Relaxed surfaces of B13C2 (R-3m)

Miller indices refer to the conventional cell with roughly a = 5.6 Å, c = 12.1 Å. A slab's termination, or an adsorbate's site, needn't be the most stable one. Unless it was free, the lattice is the bulk crystal's, which may come from another functional.

A (10-14) slab with CO added as an adsorbate (78 B, 13 C and 1 O atoms), relaxed in RPBE with the first 53 atoms held:
92
Lattice="5.6874 0 0 0 15.4483 0 0 0 20.9587" pbc="T T F"
B 0 14.296 6.139
B 0 2.059 6.246
B 1.434 11.168 6.21
B 4.254 11.168 6.21
B 0.874 12.803 6.221
B 4.814 12.803 6.221
B 1.459 3.302 6.301
B 4.229 3.302 6.301
B 0 10.046 6.262
C 0 0.475 6.402
B 0.882 4.917 6.381
B 4.806 4.917 6.381
B 2.844 15.235 6.447
B 2.844 7.495 6.476
C 2.844 10.543 6.615
C 2.844 2.701 6.659
C 0 8.618 6.688
B 1.897 6.175 6.998
B 3.79 6.175 6.998
B 1.912 13.947 7.019
B 3.775 13.947 7.019
B 0 3.55 7.14
B 1.388 0.213 7.236
B 4.299 0.213 7.236
B 1.344 7.957 7.192
B 4.343 7.957 7.192
B 0 11.457 7.159
B 2.844 1.245 7.303
B 2.844 9.015 7.295
B 2.844 3.536 7.933
B 2.844 11.261 7.933
B 2.844 5.802 8.565
B 1.38 6.839 8.636
B 4.308 6.839 8.636
B 2.844 13.526 8.565
B 1.38 14.564 8.636
B 4.308 14.564 8.636
B 1.943 0.843 8.833
B 3.744 0.843 8.833
B 0 3.368 8.805
B 1.943 8.567 8.833
B 3.744 8.567 8.833
B 0 11.093 8.805
C 2.844 4.3 9.167
C 2.844 12.024 9.167
C 0 6.309 9.292
C 0 14.033 9.292
B 0.9 2.042 9.626
B 4.787 2.042 9.626
B 0.9 9.767 9.626
B 4.787 9.767 9.626
B 2.844 7.241 9.654
B 2.844 14.965 9.654
B 1.446 3.771 9.795
B 4.241 3.771 9.795
B 0 4.829 9.889
B 1.459 11.504 9.853
B 4.229 11.505 9.853
B 0 12.53 9.92
B 0.001 7.031 10.601
B -0.001 14.701 10.642
B 0.001 1.62 11.149
B 1.462 2.671 11.21
B 4.226 2.67 11.21
B 0 9.319 11.177
B 2.845 6.876 11.299
B 1.501 10.378 11.278
B 4.187 10.378 11.277
B 2.847 14.682 11.316
B 0.932 4.39 11.428
B 4.756 4.389 11.428
B 0.953 12.171 11.468
B 4.736 12.172 11.47
C 0.003 0.174 11.84
C 2.844 9.716 11.779
C 0.001 7.8 11.887
C 2.843 2.409 12.033
B 0.001 3.098 11.982
B 0 10.841 11.991
B 1.973 5.525 12.232
B 3.716 5.526 12.231
B 2.844 8.284 12.2
B 1.913 13.442 12.175
B 3.782 13.444 12.179
B 1.436 15.117 12.249
B 2.85 0.792 12.277
B 2.847 4.021 12.308
B 1.415 7.162 12.263
B 4.275 7.161 12.265
B 4.257 15.114 12.259
C 2.837 13.3 13.529
O 2.838 12.899 14.643

A (10-14) slab with CO added as an adsorbate (78 B, 13 C and 1 O atoms), relaxed in RPBE with the first 53 atoms held:
92
Lattice="5.6874 0 0 0 15.4483 0 0 0 20.9587" pbc="T T F"
B 0 14.296 6.139
B 0 2.059 6.246
B 1.434 11.168 6.21
B 4.254 11.168 6.21
B 0.874 12.803 6.221
B 4.814 12.803 6.221
B 1.459 3.302 6.301
B 4.229 3.302 6.301
B 0 10.046 6.262
C 0 0.475 6.402
B 0.882 4.917 6.381
B 4.806 4.917 6.381
B 2.844 15.235 6.447
B 2.844 7.495 6.476
C 2.844 10.543 6.615
C 2.844 2.701 6.659
C 0 8.618 6.688
B 1.897 6.175 6.998
B 3.79 6.175 6.998
B 1.912 13.947 7.019
B 3.775 13.947 7.019
B 0 3.55 7.14
B 1.388 0.213 7.236
B 4.299 0.213 7.236
B 1.344 7.957 7.192
B 4.343 7.957 7.192
B 0 11.457 7.159
B 2.844 1.245 7.303
B 2.844 9.015 7.295
B 2.844 3.536 7.933
B 2.844 11.261 7.933
B 2.844 5.802 8.565
B 1.38 6.839 8.636
B 4.308 6.839 8.636
B 2.844 13.526 8.565
B 1.38 14.564 8.636
B 4.308 14.564 8.636
B 1.943 0.843 8.833
B 3.744 0.843 8.833
B 0 3.368 8.805
B 1.943 8.567 8.833
B 3.744 8.567 8.833
B 0 11.093 8.805
C 2.844 4.3 9.167
C 2.844 12.024 9.167
C 0 6.309 9.292
C 0 14.033 9.292
B 0.9 2.042 9.626
B 4.787 2.042 9.626
B 0.9 9.767 9.626
B 4.787 9.767 9.626
B 2.844 7.241 9.654
B 2.844 14.965 9.654
B 1.447 3.767 9.808
B 4.241 3.774 9.81
B 0.002 4.826 9.898
B 1.452 11.503 9.855
B 4.211 11.508 9.853
B 5.678 12.529 9.901
B 5.684 7.034 10.601
B 0.122 14.636 10.66
B 5.652 1.625 11.125
B 1.442 2.661 11.21
B 4.211 2.681 11.212
B 5.677 9.328 11.177
B 2.826 6.894 11.304
B 1.483 10.399 11.29
B 4.171 10.37 11.286
B 0.931 4.38 11.422
B 4.745 4.391 11.417
B 2.734 14.835 11.364
B 0.899 12.209 11.457
B 4.707 12.176 11.472
C 5.611 0.177 11.795
C 2.824 9.728 11.796
B 4.258 15.033 11.835
C 5.668 7.813 11.881
B 3.521 13.356 11.946
B 5.664 10.853 11.999
C 2.854 2.448 12.066
B 5.67 3.082 12.156
B 3.701 5.531 12.221
B 1.943 5.556 12.25
B 4.258 7.169 12.249
B 2.815 8.299 12.212
B 1.833 13.494 12.184
B 2.485 0.932 12.333
B 2.764 4.074 12.324
B 1.392 7.179 12.271
B 1.336 15.1 12.452
C 5.665 2.911 13.656
O 5.639 2.79 14.794

A (10-14) slab with CO added as an adsorbate (78 B, 13 C and 1 O atoms), relaxed in RPBE with the first 53 atoms held:
92
Lattice="5.6874 0 0 0 15.4483 0 0 0 20.9587" pbc="T T F"
B 0 14.296 6.139
B 0 2.059 6.246
B 1.434 11.168 6.21
B 4.254 11.168 6.21
B 0.874 12.803 6.221
B 4.814 12.803 6.221
B 1.459 3.302 6.301
B 4.229 3.302 6.301
B 0 10.046 6.262
C 0 0.475 6.402
B 0.882 4.917 6.381
B 4.806 4.917 6.381
B 2.844 15.235 6.447
B 2.844 7.495 6.476
C 2.844 10.543 6.615
C 2.844 2.701 6.659
C 0 8.618 6.688
B 1.897 6.175 6.998
B 3.79 6.175 6.998
B 1.912 13.947 7.019
B 3.775 13.947 7.019
B 0 3.55 7.14
B 1.388 0.213 7.236
B 4.299 0.213 7.236
B 1.344 7.957 7.192
B 4.343 7.957 7.192
B 0 11.457 7.159
B 2.844 1.245 7.303
B 2.844 9.015 7.295
B 2.844 3.536 7.933
B 2.844 11.261 7.933
B 2.844 5.802 8.565
B 1.38 6.839 8.636
B 4.308 6.839 8.636
B 2.844 13.526 8.565
B 1.38 14.564 8.636
B 4.308 14.564 8.636
B 1.943 0.843 8.833
B 3.744 0.843 8.833
B 0 3.368 8.805
B 1.943 8.567 8.833
B 3.744 8.567 8.833
B 0 11.093 8.805
C 2.844 4.3 9.167
C 2.844 12.024 9.167
C 0 6.309 9.292
C 0 14.033 9.292
B 0.9 2.042 9.626
B 4.787 2.042 9.626
B 0.9 9.767 9.626
B 4.787 9.767 9.626
B 2.844 7.241 9.654
B 2.844 14.965 9.654
B 1.446 3.764 9.79
B 4.237 3.78 9.809
B 0.005 4.826 9.886
B 1.453 11.508 9.85
B 4.213 11.511 9.854
B 5.679 12.529 9.902
B 0.018 7.085 10.536
B 0.098 14.67 10.648
B 5.647 1.639 11.164
B 1.43 2.667 11.216
B 4.208 2.695 11.236
B 5.681 9.32 11.188
B 2.878 6.919 11.316
B 1.489 10.393 11.273
B 4.176 10.371 11.295
B 0.918 4.378 11.429
B 4.769 4.406 11.439
B 2.739 14.829 11.357
B 0.908 12.198 11.465
B 4.71 12.166 11.482
C 5.611 0.179 11.812
C 0.015 7.786 11.836
C 2.826 9.733 11.8
B 4.259 15.032 11.866
B 5.657 3.097 12.041
B 5.677 10.841 12.01
B 3.541 13.363 11.967
C 2.838 2.436 12.083
B 3.659 5.509 12.178
B 1.944 5.57 12.232
B 1.844 13.484 12.181
B 2.497 0.912 12.328
B 2.64 4.019 12.353
B 1.419 7.196 12.366
B 4.266 7.173 12.365
B 2.763 8.29 12.368
B 1.339 15.086 12.441
C 3.694 7.71 13.738
O 3.839 8.001 14.873

A (10-14) slab (78 B and 12 C atoms), relaxed in RPBE with the first 53 atoms held:
90
Lattice="5.6874 0 0 0 15.4483 0 0 0 20.9587" pbc="T T F"
B 0 14.296 6.139
B 0 2.059 6.246
B 1.434 11.168 6.21
B 4.254 11.168 6.21
B 0.874 12.803 6.221
B 4.814 12.803 6.221
B 1.459 3.302 6.301
B 4.229 3.302 6.301
B 0 10.046 6.262
C 0 0.475 6.402
B 0.882 4.917 6.381
B 4.806 4.917 6.381
B 2.844 15.235 6.447
B 2.844 7.495 6.476
C 2.844 10.543 6.615
C 2.844 2.701 6.659
C 0 8.618 6.688
B 1.897 6.175 6.998
B 3.79 6.175 6.998
B 1.912 13.947 7.019
B 3.775 13.947 7.019
B 0 3.55 7.14
B 1.388 0.213 7.236
B 4.299 0.213 7.236
B 1.344 7.957 7.192
B 4.343 7.957 7.192
B 0 11.457 7.159
B 2.844 1.245 7.303
B 2.844 9.015 7.295
B 2.844 3.536 7.933
B 2.844 11.261 7.933
B 2.844 5.802 8.565
B 1.38 6.839 8.636
B 4.308 6.839 8.636
B 2.844 13.526 8.565
B 1.38 14.564 8.636
B 4.308 14.564 8.636
B 1.943 0.843 8.833
B 3.744 0.843 8.833
B 0 3.368 8.805
B 1.943 8.567 8.833
B 3.744 8.567 8.833
B 0 11.093 8.805
C 2.844 4.3 9.167
C 2.844 12.024 9.167
C 0 6.309 9.292
C 0 14.033 9.292
B 0.9 2.042 9.626
B 4.787 2.042 9.626
B 0.9 9.767 9.626
B 4.787 9.767 9.626
B 2.844 7.241 9.654
B 2.844 14.965 9.654
B 1.448 3.766 9.797
B 4.239 3.774 9.802
B 0.001 4.827 9.891
B 1.451 11.503 9.853
B 4.211 11.507 9.852
B 5.677 12.529 9.898
B 5.682 7.03 10.602
B 0.125 14.631 10.667
B 5.651 1.625 11.15
B 1.442 2.659 11.214
B 4.209 2.678 11.221
B 5.676 9.328 11.178
B 2.822 6.889 11.303
B 1.483 10.4 11.29
B 4.172 10.37 11.284
B 0.924 4.38 11.439
B 4.75 4.394 11.433
B 2.74 14.835 11.363
B 0.9 12.208 11.455
B 4.707 12.173 11.472
C 5.614 0.17 11.809
C 2.824 9.729 11.795
B 4.261 15.037 11.843
C 5.666 7.811 11.882
B 3.523 13.352 11.942
B 5.664 3.095 12.004
B 5.665 10.852 12
C 2.849 2.446 12.078
B 3.693 5.526 12.218
B 2.814 8.297 12.205
B 1.834 13.494 12.176
B 2.488 0.932 12.34
B 2.744 4.059 12.347
B 1.942 5.555 12.254
B 1.392 7.181 12.276
B 4.254 7.17 12.251
B 1.34 15.097 12.453
